Relaxed structures from a DFT study of interstitial O in a stack of amorphous SiO2 between W(110) electrodes with 1.8 more O per nm²

They can include metastable forms and reference structures, such as a clean host or a free molecule. Learned potentials proposed many of the starting structures, and made any amorphous part.

A periodic cell (O89Si42W80), relaxed in r2SCAN:
211
Lattice="10.3903 0 0 -0.9665 10.9352 0 -0.2517 0.1854 28.5245" pbc="T T T"
W 7.169 3.396 0.028
W 4.364 6.806 0.008
W 1.385 10.183 0.024
W 4.76 1.223 0.058
W 9.844 2.635 0.07
W 1.905 4.668 0.089
W 7.017 6.115 0.102
W 1.569 7.495 0.093
W 9.45 8.022 0.109
W 4.108 9.536 0.079
W 9.188 10.761 0.055
W 3.553 0.301 2.223
W 0.92 0.941 2.234
W 8.639 1.645 2.195
W 5.995 2.357 2.237
W 3.344 3.011 2.239
W 0.669 3.666 2.23
W 8.42 4.366 2.231
W 5.733 5.063 2.224
W 3.098 5.755 2.23
W 0.443 6.398 2.246
W 8.177 7.082 2.218
W 5.504 7.807 2.235
W 2.858 8.497 2.24
W 7.918 9.833 2.205
W 0.204 9.154 2.257
W 5.265 10.554 2.269
W 7.441 0.632 4.48
W 4.791 1.313 4.507
W 2.138 1.99 4.474
W 9.855 2.663 4.489
W 7.195 3.355 4.464
W 4.537 4.046 4.479
W 1.889 4.718 4.472
W 9.617 5.402 4.467
W 6.957 6.081 4.471
W 4.299 6.779 4.466
W 1.651 7.453 4.473
W 9.383 8.141 4.473
W 6.724 8.828 4.459
W 4.053 9.528 4.487
W 1.403 10.195 4.479
W 9.138 10.876 4.463
W 3.591 0.26 6.749
W 0.914 0.947 6.724
W 8.642 1.655 6.713
W 3.353 3.018 6.733
W 0.663 3.692 6.707
W 8.391 4.38 6.729
W 5.763 5.035 6.724
W 3.074 5.743 6.726
W 0.447 6.405 6.736
W 8.168 7.135 6.669
W 5.486 7.803 6.674
W 2.853 8.48 6.702
W 0.221 9.119 6.704
W 7.929 9.882 6.692
W 5.996 2.331 6.786
W 5.275 10.544 6.756
W 2.146 1.929 8.826
W 9.589 5.441 8.844
W 4.243 6.841 8.754
W 6.728 8.766 8.839
W 9.835 2.72 8.929
W 6.943 6.105 8.857
W 9.384 8.15 8.874
W 1.472 10.079 8.887
W 9.179 10.844 8.853
W 4.798 1.319 9.037
W 7.318 3.273 9.043
W 1.926 4.672 8.951
W 4.126 9.486 8.98
W 7.45 0.653 9.129
W 4.48 4.038 9.092
W 1.656 7.49 9.18
O 3.068 0.624 10.071
O 0.249 4.295 10.098
O 0.497 1.476 10.269
O 6.208 4.619 10.304
O 4.49 2.65 10.747
O 3.19 4.765 10.696
Si 7.602 7.697 10.943
O 7.573 0.281 11.086
O 1.419 7.302 11.111
Si 6.088 9.663 11.063
O 9.244 7.432 11.242
O 4.441 9.639 11.444
Si 6.883 5.537 11.561
Si 8.205 3.02 11.691
Si 3.405 3.463 11.683
Si 0.66 1.883 11.88
O 2.001 2.757 12.01
O 8.093 4.632 12.105
O 6.937 8.696 12.119
Si 0.211 7.509 12.164
O 9.692 2.618 12.263
O 5.714 5.833 12.619
O 0.831 0.588 12.784
O 7.188 2.402 12.82
O 0.113 8.98 12.789
O 2.261 10.407 12.835
Si 3.824 10.084 12.901
O 4.009 3.905 13.11
O 5.514 0.493 13.337
Si 0.75 10.323 13.372
O 0.292 6.507 13.463
Si 4.772 5.178 13.748
Si 6.719 1.358 13.933
O 4.171 8.898 13.928
O 3.752 6.301 14.254
O 7.899 0.369 14.467
Si 3.555 7.768 14.88
O 1.96 7.94 14.937
O 5.631 4.732 15.011
Si 0.649 6.986 14.988
O 0.642 10.358 14.982
O 6.095 2.127 15.223
O -0.489 7.969 15.569
Si 8.432 0.172 15.983
Si 6.059 3.542 15.989
O 0.921 5.827 16.064
Si -0.221 9.495 16.055
O 8.707 10.124 16.137
O 4.196 7.962 16.339
O 7.577 3.915 16.422
O 8.88 1.597 16.54
O -0.141 3.668 16.874
O 6.301 10.501 16.907
Si 8.778 3.075 17.106
O 5.001 3.453 17.215
Si 0.928 4.789 17.297
O 2.446 4.249 17.437
O 0.561 9.504 17.468
Si 4.147 7.878 17.946
O 5.035 0.346 17.982
Si 3.693 3.539 18.181
O 4.797 6.452 18.319
Si 5.468 10.508 18.26
O 2.612 8.098 18.458
O 3.201 2.072 18.641
O 5.106 8.98 18.645
O 8.381 3.022 18.658
O 0.427 5.37 18.736
Si 1.405 9.152 18.796
Si 4.006 0.781 19.162
O 2.017 10.507 19.44
O 7.184 0.303 19.51
O 4.16 4.312 19.537
O 6.721 4.997 19.55
Si 5.198 5.556 19.604
Si 7.78 3.817 19.915
O 0.399 8.551 19.908
Si 0.184 4.997 20.303
O 4.912 1.117 20.472
O 9.075 4.466 20.626
Si 6.513 1.158 20.733
O 7.031 2.693 20.804
O 1.322 3.924 20.762
O 4.97 6.464 20.908
O 0.349 6.298 21.22
Si 0.263 7.89 21.377
O 4.116 8.758 22.01
O 9.249 8.307 22.064
O 6.894 0.486 22.153
Si 1.959 3.639 22.224
Si 5.103 7.468 22.156
O 2.882 2.309 22.318
O 6.658 7.853 22.327
O 1.504 8.292 22.317
O 2.398 10.714 22.576
O 2.874 4.88 22.686
O 9.279 1.475 22.814
Si 2.756 9.168 22.81
Si 7.985 8.416 23.06
O 0.703 3.42 23.24
Si 8.066 0.48 23.257
Si 2.837 1.072 23.374
O 4.587 6.705 23.473
O 7.701 9.945 23.457
O 1.266 0.926 23.82
Si 0.078 2.033 23.784
Si 3.777 5.392 23.912
O 4.891 4.309 24.372
O 8.309 7.627 24.442
O 2.961 8.896 24.391
O 7.518 1.002 24.707
O 3.754 1.25 24.703
O 7.372 3.604 24.939
O 2.819 5.738 25.148
O 9.726 2.333 25.204
Si 6.093 4.457 25.434
Si 8.131 2.289 25.477
O 6.571 6.006 25.558
Si 7.929 6.861 25.802
Si 2.565 8.863 25.937
Si 3.389 1.027 26.306
O 1.574 7.605 26.325
O 1.822 10.289 26.317
O 1.937 1.851 26.444
O 9.129 5.935 26.37
Si 2.194 5.994 26.62
O 3.904 8.58 26.845
O 5.599 3.912 26.878
O 7.945 2.295 27.122
O 7.574 7.869 27.086
O 7.324 10.583 27.372
W 1.818 2.171 28.317
W 9.427 5.513 28.261
W 7.115 0.824 28.516
W 4.289 4.334 28.509
W 6.485 9.08 28.511

A periodic cell (O89Si42W80), relaxed in r2SCAN:
211
Lattice="10.3903 0 0 -0.9665 10.9352 0 -0.2517 0.1854 28.5245" pbc="T T T"
W 7.384 0.663 0.005
W 4.777 1.251 0.044
W 7.18 3.432 0.036
W 4.374 6.831 0.004
W 1.403 10.209 0.019
W 9.867 2.661 0.073
W 1.909 4.696 0.091
W 7.025 6.143 0.101
W 1.58 7.525 0.087
W 9.46 8.052 0.098
W 4.114 9.565 0.078
W 9.207 10.793 0.055
W 3.57 0.342 2.217
W 0.941 0.976 2.238
W 8.663 1.681 2.198
W 6.009 2.394 2.235
W 3.363 3.05 2.235
W 0.692 3.702 2.235
W 8.44 4.405 2.223
W 5.751 5.103 2.224
W 3.118 5.796 2.231
W 0.463 6.438 2.245
W 8.197 7.122 2.21
W 5.52 7.847 2.235
W 2.876 8.541 2.237
W 7.939 9.87 2.202
W 0.224 9.193 2.258
W 5.286 10.591 2.267
W 9.64 5.445 4.449
W 7.455 0.66 4.479
W 4.799 1.348 4.492
W 2.155 2.025 4.484
W 9.876 2.703 4.486
W 7.22 3.385 4.458
W 4.548 4.083 4.479
W 1.902 4.757 4.472
W 6.979 6.114 4.463
W 4.313 6.826 4.456
W 1.67 7.493 4.478
W 9.399 8.186 4.467
W 6.741 8.862 4.457
W 4.059 9.575 4.491
W 1.421 10.235 4.487
W 9.155 10.922 4.478
W 5.522 7.863 6.647
W 0.933 0.992 6.744
W 8.678 1.699 6.745
W 3.356 3.063 6.745
W 0.711 3.735 6.7
W 8.424 4.407 6.705
W 5.779 5.117 6.681
W 3.097 5.813 6.729
W 0.457 6.463 6.71
W 8.196 7.171 6.664
W 2.869 8.531 6.717
W 0.237 9.177 6.714
W 7.967 9.915 6.695
W 3.599 0.333 6.779
W 6.012 2.363 6.763
W 5.287 10.594 6.76
W 9.646 5.409 8.787
W 6.964 6.157 8.838
W 4.256 6.873 8.819
W 6.745 8.807 8.813
W 9.812 2.697 8.943
W 7.235 3.397 8.878
W 9.393 8.167 8.905
W 1.505 10.168 8.905
W 9.202 10.836 8.882
W 2.077 2.11 8.96
W 4.612 4.018 8.997
W 1.848 4.777 8.961
W 4.121 9.48 8.986
W 7.418 0.626 9.081
W 4.807 1.387 9.099
W 1.599 7.528 9.165
O 3.089 0.71 10.105
O 3.597 5.456 10.054
O 6.297 4.65 10.298
O 0.49 1.466 10.387
O 8.284 2.471 10.517
O 1.967 3.61 10.611
O 4.446 2.829 10.815
Si 6.072 9.889 10.943
Si 7.573 7.755 10.968
O 1.427 7.304 11.114
O 9.237 7.561 11.254
O 4.399 9.614 11.332
Si 6.946 5.524 11.584
Si 3.156 3.301 11.704
Si 0.802 1.737 12.028
O 6.915 8.885 12.024
Si 8.471 2.964 12.093
O 8.096 4.538 12.191
Si 0.215 7.47 12.161
O 2.296 2.177 12.507
O 10.027 2.761 12.484
O 5.765 5.777 12.64
O 0.653 0.345 12.805
O 3.493 4.462 12.768
Si 3.834 10.017 12.821
O 2.284 10.418 12.839
O 0.229 8.86 12.93
O 7.541 2.145 13.111
O 5.673 0.375 13.197
O 0.233 6.411 13.425
Si 0.784 10.262 13.414
Si 4.673 5.142 13.631
O 4.181 8.83 13.848
Si 6.825 1.059 14.067
O 5.365 4.027 14.536
O 4.148 6.288 14.612
O 6.928 10.911 14.624
O 2.045 7.754 14.831
Si 0.67 6.911 14.927
Si 3.644 7.775 14.932
O 0.769 10.323 15.029
O 6.118 1.731 15.365
O -0.39 7.948 15.575
Si 5.912 3.268 15.826
O 0.902 5.727 15.983
Si -0.083 9.452 16.105
Si 7.577 11.018 16.107
O 7.398 3.834 16.192
O 8.909 1.629 16.338
O 8.881 10.134 16.299
O 4.134 8.224 16.401
Si 8.585 3.053 16.988
O 4.862 3.382 17.046
O -0.393 3.796 16.991
O 6.535 10.504 17.204
Si 0.85 4.77 17.271
O 2.298 4.059 17.36
O 0.727 9.416 17.494
Si 4.186 7.913 17.986
O 5.153 0.333 18.094
Si 3.61 3.46 18.082
O 4.846 6.454 18.19
O 8.002 2.863 18.479
Si 5.561 10.48 18.452
O 3.208 1.994 18.62
O 2.683 8.027 18.603
O 0.542 5.47 18.709
O 5.163 8.944 18.758
Si 1.481 9.097 18.876
Si 4.048 0.758 19.21
O 4.101 4.316 19.376
O 6.67 4.962 19.511
Si 5.156 5.542 19.496
O 2.091 10.46 19.497
O 7.192 0.227 19.767
Si 7.698 3.737 19.801
O 0.419 8.535 19.952
Si 0.18 4.995 20.223
O 9.103 4.325 20.319
O 4.883 1.172 20.541
O 1.324 3.949 20.727
O 7.038 2.7 20.848
O 4.895 6.453 20.799
Si 6.469 1.182 20.873
O 0.164 6.258 21.213
Si 0.211 7.853 21.405
O 4.064 8.719 21.974
Si 5.061 7.428 22.074
O 9.213 8.347 22.076
Si 1.919 3.605 22.196
O 6.624 7.807 22.242
O 6.749 0.581 22.341
O 2.817 2.256 22.278
O 1.474 8.178 22.355
O 2.307 10.646 22.564
O 2.842 4.82 22.702
Si 2.714 9.109 22.805
O 9.219 1.417 22.864
Si 7.913 8.391 23.034
O 0.636 3.382 23.173
Si 7.992 0.464 23.355
Si 2.791 1.031 23.353
O 4.578 6.645 23.392
O 7.56 9.896 23.467
O 1.227 0.908 23.831
Si 0.04 2.011 23.782
Si 3.762 5.363 23.901
O 4.875 4.291 24.385
O 8.246 7.591 24.407
O 2.972 8.875 24.384
O 3.734 1.231 24.661
O 7.531 0.98 24.83
O 7.36 3.599 24.945
O 2.826 5.762 25.139
O 9.729 2.363 25.21
Si 6.078 4.448 25.445
Si 8.142 2.312 25.515
O 6.545 5.999 25.584
Si 7.906 6.864 25.799
Si 2.579 8.876 25.933
Si 3.4 1.036 26.279
O 1.589 7.622 26.329
O 1.832 10.302 26.301
O 1.96 1.875 26.434
O 9.119 5.953 26.366
Si 2.222 6.015 26.624
O 3.921 8.61 26.841
O 5.594 3.893 26.888
O 7.574 7.895 27.071
O 7.977 2.347 27.157
O 7.34 10.618 27.377
W 1.832 2.197 28.309
W 9.44 5.546 28.261
W 4.3 4.364 28.514
W 6.502 9.112 28.515
